Relaxed structures from a DFT study of Cl on Se's site in free-standing monolayer GaSe

They can include metastable forms and reference structures, such as a clean host or a free molecule. Learned potentials proposed many of the starting structures, and made any amorphous part.

A slab (ClGa72Se71, net moment 1 μB), relaxed in HSE06:
144
Lattice="22.6561 0 0 -11.328 19.6207 0 0 0 21" pbc="T T F"
Se 0.034 2.161 8.067
Se 3.803 2.171 8.112
Se 7.563 2.178 8.134
Se 11.333 2.181 8.145
Se 18.842 2.166 8.052
Se -1.895 5.49 8.053
Se 1.89 5.454 8.13
Se 5.668 5.452 8.139
Se 9.442 5.452 8.144
Se -0.002 8.726 8.147
Se 3.776 8.718 8.145
Se 7.551 8.722 8.146
Se 11.327 8.721 8.148
Se -5.663 11.986 8.144
Se -1.886 11.986 8.145
Se 1.89 11.99 8.142
Se 5.665 11.99 8.15
Se 9.438 11.99 8.145
Se 13.216 11.988 8.143
Se -7.544 15.252 8.132
Se -3.769 15.254 8.138
Se 0.005 15.258 8.141
Se 3.777 15.259 8.142
Se 7.554 15.262 8.144
Se 11.329 15.257 8.138
Se -9.418 18.512 8.111
Se -5.648 18.522 8.128
Se -1.879 18.528 8.138
Se 1.892 18.531 8.145
Se 5.657 18.529 8.145
Se 9.438 18.527 8.128
Se 15.106 2.189 8.152
Se 13.216 5.451 8.153
Se 16.99 5.451 8.173
Se -3.783 8.715 8.153
Se 15.103 8.719 8.153
Ga 0.017 -0.001 9.218
Ga 1.897 3.255 9.22
Ga 20.756 3.277 9.161
Ga 11.335 0.001 9.296
Ga 15.101 0.016 9.3
Ga 18.875 0.027 9.265
Ga 5.68 3.27 9.282
Ga 9.448 3.271 9.294
Ga 13.223 3.269 9.305
Ga 17.03 3.273 9.322
Ga -0.026 6.53 9.267
Ga 3.778 6.539 9.292
Ga 7.556 6.541 9.296
Ga 11.33 6.54 9.301
Ga 15.1 6.542 9.314
Ga 18.896 6.506 9.323
Ga -5.659 9.805 9.305
Ga -1.903 9.804 9.301
Ga 1.886 9.811 9.297
Ga 5.663 9.809 9.3
Ga 9.44 9.81 9.3
Ga 13.217 9.808 9.301
Ga -7.548 13.073 9.293
Ga -3.774 13.074 9.296
Ga 0 13.078 9.296
Ga 3.773 13.082 9.298
Ga 7.553 13.082 9.299
Ga 11.329 13.076 9.295
Ga -9.431 16.337 9.28
Ga -5.656 16.342 9.285
Ga -1.882 16.347 9.292
Ga 9.443 16.35 9.29
Ga 1.891 16.352 9.296
Ga 5.662 16.352 9.295
Ga -7.536 19.612 9.267
Ga -3.764 19.618 9.286
Ga 19.989 3.72 11.406
Ga 18.879 0.044 11.724
Ga 1.989 3.283 11.672
Ga 5.685 3.271 11.739
Ga 9.441 3.271 11.75
Ga -0.039 6.519 11.726
Ga 3.771 6.529 11.75
Ga -7.552 13.079 11.749
Ga -9.43 16.332 11.738
Ga -5.656 16.343 11.741
Ga -1.883 16.348 11.748
Ga 5.663 16.358 11.749
Ga 9.448 16.36 11.747
Ga 11.368 19.526 11.672
Ga -7.533 19.61 11.724
Ga -3.765 19.618 11.742
Ga 11.333 0 11.753
Ga 15.1 0.014 11.757
Ga 13.207 3.268 11.761
Ga 16.982 3.272 11.78
Ga 7.552 6.542 11.752
Ga 11.324 6.542 11.758
Ga 15.09 6.548 11.769
Ga 18.873 6.548 11.78
Ga -5.667 9.819 11.761
Ga -1.902 9.806 11.759
Ga 1.881 9.807 11.751
Ga 5.659 9.806 11.757
Ga 9.438 9.812 11.756
Ga 13.213 9.813 11.757
Ga -3.774 13.076 11.753
Ga 0.001 13.078 11.752
Ga 3.773 13.082 11.755
Ga 7.554 13.087 11.756
Ga 11.327 13.08 11.751
Ga 1.89 16.351 11.752
Cl 0.157 2.09 12.654
Se 3.79 2.168 12.889
Se 7.552 2.175 12.9
Se 11.315 2.178 12.909
Se 15.066 2.174 12.933
Se 18.869 2.166 12.947
Se 1.861 5.406 12.877
Se 5.66 5.443 12.901
Se 9.433 5.449 12.907
Se -1.882 5.467 12.948
Se 13.201 5.451 12.916
Se 16.971 5.462 12.923
Se -0.001 8.701 12.888
Se 3.767 8.705 12.905
Se 7.548 8.719 12.909
Se 11.322 8.724 12.91
Se 15.096 8.732 12.916
Se -3.79 8.756 12.933
Se -5.669 12.003 12.909
Se -1.884 11.991 12.907
Se 1.888 11.986 12.907
Se 5.664 11.991 12.906
Se 9.439 11.995 12.908
Se 13.214 11.997 12.906
Se -7.548 15.263 12.899
Se -3.773 15.261 12.901
Se 0.003 15.259 12.904
Se 3.78 15.262 12.907
Se 7.561 15.277 12.903
Se 11.332 15.267 12.899
Se -9.423 18.525 12.888
Se -5.659 18.527 12.89
Se -1.887 18.528 12.901
Se 1.889 18.527 12.907
Se 5.68 18.541 12.886
Se 9.464 18.576 12.876

A slab (ClGa72Se71, net moment 1 μB), relaxed in HSE06:
144
Lattice="22.6561 0 0 -11.328 19.6207 0 0 0 21" pbc="T T F"
Se 3.849 2.133 7.97
Se 1.884 5.537 7.97
Se 0.061 2.216 8.126
Se 7.58 2.177 8.087
Se 11.345 2.177 8.1
Se 15.118 2.178 8.117
Se 5.67 5.454 8.074
Se 9.453 5.453 8.09
Se 13.228 5.452 8.114
Se 17.002 5.451 8.131
Se -3.773 8.709 8.138
Se -0.008 8.728 8.115
Se 3.787 8.745 8.088
Se 7.561 8.73 8.09
Se 11.339 8.727 8.109
Se 15.111 8.722 8.127
Se -5.665 11.99 8.137
Se -1.893 11.989 8.123
Se 1.886 11.997 8.107
Se 5.67 12.006 8.1
Se 9.448 12 8.114
Se 13.221 11.996 8.127
Se -7.561 15.269 8.139
Se -3.779 15.256 8.123
Se -0.002 15.259 8.116
Se 3.778 15.265 8.116
Se 7.558 15.274 8.117
Se 11.334 15.269 8.132
Se -5.661 18.52 8.116
Se -1.883 18.525 8.108
Se 1.893 18.53 8.116
Se 5.67 18.534 8.128
Se 18.906 2.182 8.168
Se -1.885 5.427 8.166
Se -9.458 18.545 8.166
Se 9.455 18.553 8.169
Ga 2.059 3.369 9.15
Ga 5.661 3.26 9.21
Ga 9.454 3.273 9.246
Ga 0.033 6.539 9.249
Ga 3.765 6.542 9.21
Ga 7.557 6.543 9.233
Ga 5.673 9.821 9.247
Ga 3.792 0.03 9.25
Ga 7.559 0.005 9.254
Ga 11.329 0.001 9.261
Ga 15.103 0 9.273
Ga 0.01 0.072 9.294
Ga -1.822 3.243 9.293
Ga 13.223 3.269 9.262
Ga 16.991 3.275 9.284
Ga -3.774 6.534 9.3
Ga 11.331 6.543 9.256
Ga 15.108 6.541 9.278
Ga -5.66 9.808 9.287
Ga -1.886 9.813 9.28
Ga 1.895 9.813 9.254
Ga 9.444 9.812 9.256
Ga 13.22 9.813 9.274
Ga -7.552 13.086 9.287
Ga -3.774 13.082 9.282
Ga 0 13.079 9.269
Ga 3.778 13.08 9.261
Ga 7.555 13.086 9.262
Ga 11.331 13.084 9.278
Ga 1.886 16.349 9.268
Ga 5.664 16.35 9.273
Ga 9.444 16.348 9.284
Ga -9.444 16.356 9.3
Ga -5.66 16.351 9.281
Ga -1.889 16.35 9.269
Ga 7.546 19.617 9.3
Ga 1.965 3.309 11.594
Ga 3.777 0.05 11.71
Ga 7.551 0.012 11.71
Ga 11.318 0.002 11.717
Ga 5.649 3.267 11.67
Ga 9.442 3.272 11.701
Ga 13.202 3.269 11.718
Ga 16.944 3.272 11.737
Ga 0.043 6.515 11.709
Ga 3.764 6.526 11.67
Ga 7.554 6.541 11.688
Ga 11.325 6.542 11.712
Ga 15.101 6.542 11.734
Ga -5.66 9.805 11.744
Ga -1.881 9.803 11.735
Ga 1.897 9.802 11.71
Ga 5.667 9.81 11.702
Ga 9.44 9.807 11.712
Ga 13.217 9.811 11.731
Ga -7.554 13.087 11.744
Ga -3.774 13.081 11.738
Ga -0.001 13.075 11.726
Ga 3.772 13.07 11.718
Ga 7.544 13.068 11.718
Ga 11.329 13.078 11.735
Ga 1.879 16.345 11.723
Ga 5.65 16.337 11.73
Ga 9.418 16.309 11.737
Ga -5.666 16.36 11.735
Ga -1.893 16.352 11.726
Ga 3.758 19.615 11.73
Ga 20.672 3.255 11.755
Ga 18.882 6.525 11.756
Ga 13.204 16.361 11.757
Ga 11.268 19.548 11.755
Ga 7.517 19.6 11.754
Se 7.555 2.193 12.844
Se 5.662 5.449 12.817
Se 3.788 8.714 12.844
Se 3.788 2.21 12.865
Se 11.32 2.182 12.869
Se 15.073 2.174 12.888
Se 18.808 2.169 12.907
Se -1.853 5.42 12.89
Se 1.918 5.44 12.862
Se 13.209 5.449 12.873
Se 16.983 5.446 12.9
Se 9.435 5.453 12.854
Se -3.766 8.71 12.897
Se 0.012 8.7 12.863
Se 7.552 8.715 12.854
Se 11.326 8.719 12.872
Se 15.102 8.72 12.89
Se -5.663 11.991 12.892
Se -1.885 11.985 12.887
Se 1.887 11.98 12.871
Se 5.661 11.982 12.869
Se 9.435 11.985 12.873
Se 13.215 11.989 12.89
Se 3.763 15.249 12.877
Se 7.531 15.237 12.888
Se -7.556 15.275 12.897
Se -3.779 15.265 12.887
Se -0.006 15.256 12.878
Se 11.32 15.255 12.901
Se -5.674 18.55 12.864
Se -1.897 18.534 12.871
Se 1.872 18.525 12.876
Se 5.633 18.513 12.897
Se 9.395 18.475 12.907
Se -9.449 18.577 12.89
Cl -0.415 1.942 13.03

A slab (ClGa72Se71, charge -1), relaxed in r2SCAN+rVV10:
144
Lattice="22.5035 0 0 -11.2517 19.4886 0 0 0 21" pbc="T T F"
Se 3.787 2.122 7.612
Se -9.319 18.396 7.611
Se -0.032 2.184 7.695
Se 7.522 2.151 7.692
Se 11.264 2.16 7.711
Se 15.018 2.169 7.733
Se 1.849 5.404 7.698
Se 5.608 5.402 7.709
Se 9.362 5.415 7.714
Se 13.114 5.42 7.725
Se 16.863 5.422 7.731
Se -3.745 8.647 7.733
Se -0.004 8.633 7.742
Se 7.487 8.661 7.736
Se 11.235 8.671 7.724
Se 14.991 8.67 7.726
Se -5.614 11.902 7.711
Se -1.854 11.881 7.738
Se 1.892 11.891 7.738
Se 9.369 11.922 7.734
Se 13.119 11.921 7.713
Se -7.478 15.147 7.691
Se -3.712 15.13 7.703
Se 0.033 15.139 7.726
Se 3.775 15.153 7.737
Se 11.253 15.179 7.709
Se -5.573 18.376 7.674
Se -1.832 18.386 7.703
Se 1.91 18.402 7.737
Se 5.649 18.424 7.74
Se 9.371 18.434 7.695
Se 3.744 8.637 7.753
Se 5.635 11.904 7.752
Se 7.519 15.175 7.752
Se 18.817 2.218 7.908
Se -1.888 5.333 7.909
Ga 5.607 3.211 8.829
Ga -5.594 16.223 8.845
Ga -9.353 16.275 8.828
Ga -7.468 19.469 8.816
Ga -3.719 19.47 8.845
Ga 15.032 0.008 8.904
Ga 1.918 3.209 8.853
Ga 9.378 3.241 8.862
Ga 13.13 3.248 8.878
Ga 16.862 3.276 8.927
Ga 3.71 6.446 8.889
Ga 0.015 6.476 8.937
Ga 7.473 6.482 8.876
Ga 11.231 6.501 8.877
Ga 14.989 6.504 8.887
Ga 18.721 6.496 8.927
Ga -5.624 9.742 8.878
Ga -1.867 9.715 8.905
Ga 1.867 9.721 8.903
Ga 5.609 9.732 8.907
Ga 9.36 9.754 8.889
Ga 13.113 9.76 8.877
Ga -7.494 12.995 8.861
Ga -3.733 12.974 8.875
Ga 0.019 12.974 8.892
Ga 3.759 12.988 8.901
Ga 7.504 13.012 8.906
Ga 11.25 13.023 8.875
Ga -1.847 16.225 8.87
Ga 1.901 16.233 8.891
Ga 5.642 16.259 8.901
Ga 9.4 16.302 8.888
Ga -11.197 19.471 8.85
Ga 0.025 19.483 8.875
Ga 7.527 19.485 8.934
Ga -1.741 3.171 9.141
Ga 0.362 0.434 11.241
Ga 1.678 2.717 11.243
Ga 15.038 0.01 11.339
Ga 5.584 3.203 11.263
Ga 9.358 3.239 11.292
Ga 13.096 3.251 11.31
Ga 16.793 3.29 11.344
Ga 3.627 6.332 11.321
Ga 7.452 6.476 11.307
Ga 11.215 6.504 11.307
Ga 14.965 6.518 11.32
Ga 18.673 6.55 11.344
Ga -1.865 9.709 11.34
Ga 1.866 9.708 11.334
Ga 5.592 9.707 11.338
Ga 9.352 9.759 11.32
Ga 13.102 9.773 11.307
Ga 16.86 9.771 11.31
Ga -7.502 13.013 11.291
Ga -3.733 12.974 11.306
Ga 0.021 12.972 11.323
Ga 3.761 12.987 11.332
Ga 7.517 13.041 11.337
Ga 11.245 13.045 11.306
Ga -5.59 16.216 11.275
Ga -1.847 16.225 11.301
Ga 1.904 16.232 11.323
Ga -9.357 16.299 11.262
Ga 5.653 16.267 11.333
Ga 9.457 16.431 11.319
Ga -7.421 19.443 11.265
Ga -3.711 19.47 11.276
Ga 0.025 19.483 11.306
Ga 18.813 0.031 11.361
Ga 0.002 6.429 11.363
Ga 20.602 3.264 11.648
Se 3.77 2.091 12.439
Se 7.491 2.145 12.428
Se 1.772 5.112 12.398
Se 5.588 5.358 12.448
Se -7.488 15.177 12.428
Se 11.281 15.219 12.445
Se -9.302 18.426 12.437
Se -5.557 18.366 12.435
Se 9.586 18.646 12.397
Se 11.228 2.162 12.462
Se 14.94 2.175 12.5
Se 18.594 2.184 12.528
Se 9.345 5.404 12.457
Se 13.086 5.423 12.465
Se -1.972 5.543 12.529
Se 16.811 5.452 12.516
Se 0.009 8.627 12.507
Se 3.714 8.562 12.462
Se 7.487 8.644 12.477
Se -3.79 8.711 12.5
Se 11.233 8.673 12.467
Se 14.974 8.692 12.465
Se -5.635 11.932 12.463
Se -1.861 11.892 12.473
Se 1.891 11.888 12.486
Se 5.637 11.904 12.481
Se 9.385 11.932 12.477
Se 13.119 11.942 12.456
Se -3.722 15.138 12.454
Se 0.023 15.145 12.472
Se 3.778 15.156 12.486
Se 7.569 15.24 12.46
Se -1.843 18.392 12.455
Se 1.898 18.402 12.473
Se 5.661 18.416 12.505
Cl -0.657 2.547 13.389

A slab (ClGa72Se71, charge -1), relaxed in r2SCAN+rVV10:
144
Lattice="22.5035 0 0 -11.2517 19.4886 0 0 0 21" pbc="T T F"
Se 0.12 2.097 7.934
Se 3.809 2.154 8.148
Se 18.747 2.165 8.148
Se -1.878 5.419 8.147
Se -9.337 18.361 8.149
Se 7.53 2.162 8.193
Se 11.271 2.171 8.235
Se 15.022 2.182 8.239
Se 1.871 5.421 8.184
Se 5.636 5.418 8.192
Se 9.386 5.416 8.221
Se -3.755 8.638 8.239
Se -0.011 8.672 8.225
Se 3.746 8.662 8.207
Se 7.503 8.665 8.217
Se 11.258 8.659 8.233
Se -5.621 11.891 8.236
Se -1.875 11.899 8.234
Se 1.875 11.911 8.213
Se 5.624 11.911 8.22
Se 9.375 11.908 8.218
Se 13.13 11.9 8.223
Se -7.484 15.134 8.195
Se -3.737 15.144 8.212
Se 11.253 15.147 8.194
Se 0.006 15.155 8.216
Se 3.749 15.158 8.213
Se 7.499 15.162 8.209
Se -5.593 18.387 8.178
Se -1.857 18.402 8.212
Se 1.886 18.411 8.234
Se 5.612 18.41 8.226
Se 9.367 18.406 8.186
Se 13.137 5.411 8.254
Se 16.884 5.41 8.299
Se 15.01 8.655 8.255
Ga 0.035 0.039 9.213
Ga 1.859 3.199 9.214
Ga 18.747 0.056 9.345
Ga -1.721 3.16 9.334
Ga 5.652 3.247 9.338
Ga -0.051 6.474 9.343
Ga 3.744 6.486 9.348
Ga -9.362 16.219 9.339
Ga 9.383 16.252 9.35
Ga -7.478 19.475 9.303
Ga 11.264 0.003 9.383
Ga 15.007 0.042 9.395
Ga 9.392 3.246 9.374
Ga 13.167 3.234 9.405
Ga 7.504 6.494 9.367
Ga 11.262 6.491 9.394
Ga 15.012 6.491 9.429
Ga -5.594 9.718 9.406
Ga -1.909 9.72 9.395
Ga 1.862 9.742 9.372
Ga 5.618 9.741 9.371
Ga 9.379 9.743 9.379
Ga 13.137 9.738 9.395
Ga -7.492 12.981 9.377
Ga -3.747 12.98 9.384
Ga -0.001 12.988 9.378
Ga 3.743 12.997 9.374
Ga 7.5 13.001 9.372
Ga 11.255 12.991 9.37
Ga -5.615 16.229 9.354
Ga -1.867 16.236 9.371
Ga 1.879 16.244 9.378
Ga 5.621 16.253 9.373
Ga -3.734 19.485 9.353
Ga 16.992 3.258 9.473
Ga 18.802 6.395 9.471
Ga 19.566 3.861 11.304
Ga 1.912 3.247 11.653
Ga -11.232 19.455 11.652
Ga -7.49 19.482 11.733
Ga 7.503 -0.001 11.784
Ga 11.252 0.001 11.814
Ga 14.996 0.026 11.833
Ga 18.74 0.088 11.779
Ga 5.632 3.25 11.767
Ga 9.365 3.247 11.804
Ga 13.123 3.235 11.84
Ga -0.082 6.463 11.778
Ga 3.73 6.475 11.778
Ga 7.492 6.494 11.798
Ga 11.247 6.494 11.824
Ga -1.901 9.737 11.833
Ga 1.856 9.741 11.799
Ga 5.612 9.737 11.802
Ga 9.372 9.747 11.81
Ga 13.127 9.75 11.825
Ga -5.616 9.754 11.841
Ga -7.505 13.003 11.806
Ga -3.751 12.992 11.816
Ga -0.001 12.994 11.808
Ga 3.742 12.998 11.804
Ga 7.5 13.008 11.804
Ga 11.249 13.002 11.801
Ga -9.374 16.234 11.769
Ga -5.624 16.24 11.786
Ga -1.874 16.24 11.803
Ga 1.874 16.241 11.808
Ga 5.619 16.259 11.801
Ga 9.384 16.268 11.78
Ga 16.849 3.222 11.894
Ga -3.742 6.531 11.893
Ga 14.993 6.502 11.857
Cl 0.135 2.087 12.708
Se 3.731 2.161 12.884
Se 7.48 2.161 12.95
Se 1.839 5.349 12.888
Se 5.61 5.404 12.944
Se 0.003 8.646 12.949
Se 3.734 8.638 12.95
Se 11.252 15.177 12.946
Se -9.383 18.425 12.885
Se -5.636 18.412 12.931
Se 5.64 18.412 12.949
Se 9.415 18.47 12.889
Se 18.747 2.148 13.027
Se 11.217 2.163 12.976
Se -1.862 5.427 13.027
Se 9.356 5.412 12.967
Se 13.101 5.412 12.997
Se 16.848 5.43 13.018
Se 7.49 8.66 12.961
Se 11.24 8.668 12.977
Se 14.991 8.685 12.998
Se -5.641 11.94 12.978
Se -1.87 11.923 12.973
Se 1.876 11.907 12.966
Se 5.623 11.911 12.956
Se 9.372 11.919 12.962
Se 13.118 11.928 12.969
Se -7.507 15.178 12.952
Se -3.756 15.168 12.96
Se -0.002 15.159 12.967
Se 3.753 15.158 12.966
Se 7.513 15.184 12.952
Se -1.887 18.406 12.959
Se 1.866 18.395 12.973
Se 14.919 2.137 13.066
Se -3.767 8.746 13.066

A slab (ClGa72Se71, charge -1), relaxed in HSE06:
144
Lattice="22.6561 0 0 -11.328 19.6207 0 0 0 21" pbc="T T F"
Se 3.81 2.138 7.605
Se -9.386 18.523 7.605
Se -0.041 2.204 7.696
Se 7.571 2.167 7.678
Se 11.339 2.176 7.698
Se 15.117 2.184 7.723
Se 1.86 5.441 7.696
Se 5.644 5.441 7.703
Se 9.424 5.454 7.703
Se 13.201 5.458 7.714
Se 16.976 5.459 7.721
Se -3.772 8.708 7.722
Se -0.004 8.692 7.736
Se 3.768 8.697 7.747
Se 7.536 8.722 7.729
Se 11.309 8.732 7.715
Se 15.09 8.73 7.714
Se -5.654 11.983 7.697
Se -1.867 11.962 7.725
Se 1.904 11.972 7.731
Se 5.671 11.987 7.748
Se 9.431 12.004 7.728
Se 13.205 12.003 7.703
Se -3.738 15.233 7.688
Se 0.033 15.242 7.715
Se -7.531 15.25 7.679
Se 3.801 15.257 7.731
Se 7.569 15.28 7.748
Se 11.326 15.283 7.703
Se -5.614 18.502 7.662
Se -1.845 18.512 7.688
Se 1.923 18.527 7.726
Se 5.687 18.549 7.736
Se 9.434 18.56 7.696
Se 18.941 2.233 7.901
Se -1.903 5.371 7.901
Ga 1.927 3.23 8.841
Ga 5.645 3.233 8.813
Ga 9.44 3.264 8.842
Ga -7.546 13.084 8.842
Ga -5.634 16.334 8.824
Ga -1.861 16.335 8.848
Ga -9.417 16.386 8.814
Ga -11.274 19.608 8.841
Ga -7.52 19.603 8.802
Ga -3.746 19.603 8.824
Ga 15.132 0.008 8.889
Ga 18.904 0.001 8.926
Ga 13.217 3.271 8.86
Ga 16.973 3.299 8.911
Ga 0.012 6.52 8.926
Ga 3.734 6.492 8.879
Ga 7.523 6.527 8.861
Ga 11.306 6.546 8.86
Ga 15.09 6.549 8.869
Ga 18.846 6.543 8.911
Ga -5.664 9.809 8.859
Ga -1.881 9.783 8.888
Ga 1.879 9.788 8.891
Ga 5.646 9.799 8.895
Ga 9.422 9.821 8.875
Ga 13.2 9.827 8.86
Ga -3.76 13.063 8.854
Ga 0.018 13.063 8.875
Ga 3.782 13.077 8.889
Ga 7.553 13.102 8.895
Ga 11.325 13.112 8.862
Ga 1.912 16.344 8.875
Ga 5.679 16.37 8.891
Ga 9.462 16.412 8.879
Ga 0.024 19.616 8.855
Ga -1.765 3.199 9.135
Ga 15.136 0.01 11.348
Ga 0.372 0.429 11.258
Ga 1.701 2.732 11.258
Ga 5.627 3.224 11.272
Ga 9.422 3.261 11.297
Ga 13.182 3.273 11.316
Ga 3.651 6.377 11.335
Ga 7.503 6.52 11.317
Ga 11.29 6.549 11.315
Ga 15.065 6.563 11.326
Ga -1.88 9.778 11.348
Ga 1.878 9.774 11.348
Ga 9.415 9.825 11.331
Ga 13.189 9.839 11.315
Ga 16.972 9.838 11.315
Ga -7.553 13.101 11.297
Ga -3.76 13.063 11.31
Ga 0.02 13.061 11.331
Ga 3.785 13.076 11.345
Ga 11.321 13.133 11.317
Ga -5.628 16.325 11.279
Ga -1.861 16.335 11.305
Ga 1.915 16.343 11.331
Ga -9.418 16.406 11.272
Ga 5.691 16.378 11.348
Ga 9.519 16.54 11.335
Ga -7.473 19.575 11.275
Ga -3.737 19.603 11.279
Ga 0.023 19.616 11.311
Ga 18.94 0.034 11.377
Ga 16.9 3.313 11.353
Ga 0.001 6.472 11.377
Ga 18.797 6.599 11.353
Ga 5.628 9.774 11.351
Ga 7.566 13.129 11.351
Ga 20.715 3.301 11.667
Se 3.807 2.102 12.446
Se 7.546 2.158 12.428
Se 1.786 5.152 12.404
Se -7.536 15.277 12.429
Se -9.356 18.543 12.446
Se -5.594 18.49 12.432
Se 9.648 18.768 12.405
Se 11.303 2.176 12.462
Se 15.036 2.191 12.502
Se 18.706 2.2 12.539
Se 5.626 5.393 12.45
Se 9.408 5.441 12.458
Se 13.174 5.461 12.466
Se 16.922 5.491 12.517
Se -1.992 5.592 12.539
Se 3.738 8.623 12.469
Se 0.005 8.688 12.51
Se 7.537 8.702 12.481
Se 11.308 8.732 12.47
Se -3.819 8.774 12.501
Se 15.074 8.752 12.465
Se -5.673 12.014 12.462
Se -1.876 11.976 12.474
Se 1.9 11.97 12.49
Se 5.673 11.986 12.487
Se 9.448 12.013 12.482
Se 13.209 12.023 12.458
Se -3.748 15.242 12.452
Se 0.02 15.249 12.472
Se 3.8 15.26 12.491
Se 7.618 15.342 12.469
Se 11.359 15.321 12.451
Se -1.858 18.516 12.452
Se 1.906 18.528 12.474
Se 5.695 18.543 12.51
Cl -0.693 2.579 13.395

A slab (ClGa72Se71, charge -2, net moment 1 μB), relaxed in r2SCAN+rVV10:
144
Lattice="22.5035 0 0 -11.2517 19.4886 0 0 0 21" pbc="T T F"
Se 0.002 2.181 7.347
Se -1.884 5.446 7.317
Se 1.885 5.446 7.315
Se 3.778 2.13 7.361
Se 18.728 2.129 7.364
Se 7.51 2.157 7.418
Se 11.253 2.162 7.415
Se 14.997 2.157 7.419
Se 5.631 5.412 7.406
Se 9.38 5.419 7.42
Se 13.126 5.419 7.421
Se 16.874 5.412 7.407
Se -3.762 8.67 7.419
Se 0 8.673 7.395
Se 3.763 8.67 7.418
Se 7.508 8.677 7.431
Se 11.253 8.681 7.44
Se 14.996 8.677 7.432
Se -5.639 11.926 7.449
Se -1.88 11.913 7.425
Se 1.88 11.913 7.425
Se 5.639 11.926 7.448
Se -3.759 15.158 7.447
Se 0 15.152 7.433
Se 3.76 15.158 7.447
Se -5.632 18.399 7.439
Se -1.874 18.397 7.426
Se 1.876 18.397 7.426
Se 5.633 18.398 7.44
Se 9.384 11.941 7.465
Se 13.12 11.941 7.465
Se -7.522 15.194 7.471
Se 7.521 15.192 7.471
Se 11.252 15.204 7.48
Se -9.447 18.485 7.611
Se 9.446 18.482 7.611
Ga -1.877 3.259 8.507
Ga 1.882 3.26 8.508
Ga -3.722 6.475 8.548
Ga 0.001 6.468 8.512
Ga 3.722 6.474 8.547
Ga 3.757 0.02 8.648
Ga 5.597 3.227 8.556
Ga 9.374 3.243 8.573
Ga 13.132 3.243 8.574
Ga 16.909 3.227 8.558
Ga 7.492 6.496 8.572
Ga 11.253 6.503 8.581
Ga 15.014 6.496 8.573
Ga -1.871 9.735 8.568
Ga 1.872 9.735 8.568
Ga -5.623 9.751 8.591
Ga 5.624 9.751 8.59
Ga 9.376 9.767 8.6
Ga 13.129 9.767 8.601
Ga -7.505 13.032 8.62
Ga -3.75 12.993 8.597
Ga 0 12.984 8.585
Ga 3.751 12.993 8.597
Ga 7.505 13.031 8.619
Ga 11.252 13.051 8.631
Ga -1.877 16.237 8.592
Ga 1.878 16.237 8.592
Ga -5.634 16.256 8.62
Ga 5.635 16.255 8.621
Ga -3.761 19.48 8.585
Ga 0.001 19.484 8.578
Ga 3.762 19.479 8.586
Ga 18.748 0.018 8.65
Ga -9.39 16.298 8.679
Ga 9.389 16.295 8.68
Ga -0.002 0.217 8.971
Ga -1.726 3.027 10.944
Ga 1.728 3.025 10.944
Ga 5.579 3.217 10.989
Ga 9.371 3.24 11.003
Ga 13.136 3.24 11.004
Ga 16.928 3.216 10.991
Ga -3.685 6.404 10.982
Ga 0.001 6.402 10.95
Ga 3.686 6.403 10.981
Ga 7.483 6.49 11.002
Ga 11.253 6.5 11.012
Ga 15.022 6.489 11.003
Ga -5.606 9.723 11.021
Ga -1.864 9.703 10.999
Ga 1.865 9.703 10.998
Ga 5.607 9.722 11.021
Ga 9.372 9.764 11.031
Ga 13.133 9.764 11.031
Ga -3.742 12.977 11.028
Ga 0 12.968 11.017
Ga 3.743 12.977 11.028
Ga -1.875 16.231 11.023
Ga 1.875 16.23 11.023
Ga -3.755 19.477 11.017
Ga 0.001 19.482 11.008
Ga 3.756 19.476 11.018
Ga -7.498 13.029 11.052
Ga 7.497 13.026 11.052
Ga 11.252 13.064 11.064
Ga 5.63 16.25 11.056
Ga -5.63 16.251 11.055
Ga -9.394 16.367 11.105
Ga 9.39 16.364 11.105
Ga -7.513 19.481 11.083
Ga 7.517 19.477 11.085
Ga 0.011 1.089 11.423
Se 7.501 2.167 12.15
Se -1.825 5.271 12.099
Se 1.827 5.27 12.099
Se 5.611 5.398 12.136
Se 16.894 5.398 12.138
Se -3.728 8.602 12.144
Se 0.001 8.589 12.128
Se 3.729 8.601 12.144
Se 3.745 2.182 12.178
Se 11.253 2.164 12.161
Se 15.006 2.166 12.151
Se 18.764 2.18 12.178
Se 9.372 5.413 12.158
Se 13.133 5.413 12.158
Se 7.497 8.654 12.171
Se 11.252 8.665 12.176
Se 15.008 8.654 12.172
Se -5.616 11.893 12.182
Se -1.867 11.872 12.169
Se 1.868 11.872 12.169
Se 5.616 11.89 12.182
Se 9.376 11.922 12.194
Se 13.129 11.923 12.195
Se -3.737 15.14 12.186
Se 0 15.137 12.175
Se 3.736 15.139 12.186
Se -7.496 15.176 12.218
Se 7.494 15.172 12.219
Se 11.252 15.199 12.245
Se -5.584 18.404 12.211
Se -1.863 18.401 12.171
Se 1.864 18.4 12.171
Se 5.585 18.402 12.212
Se -9.386 18.502 12.202
Se 9.385 18.494 12.205
Cl -0.013 1.481 13.685
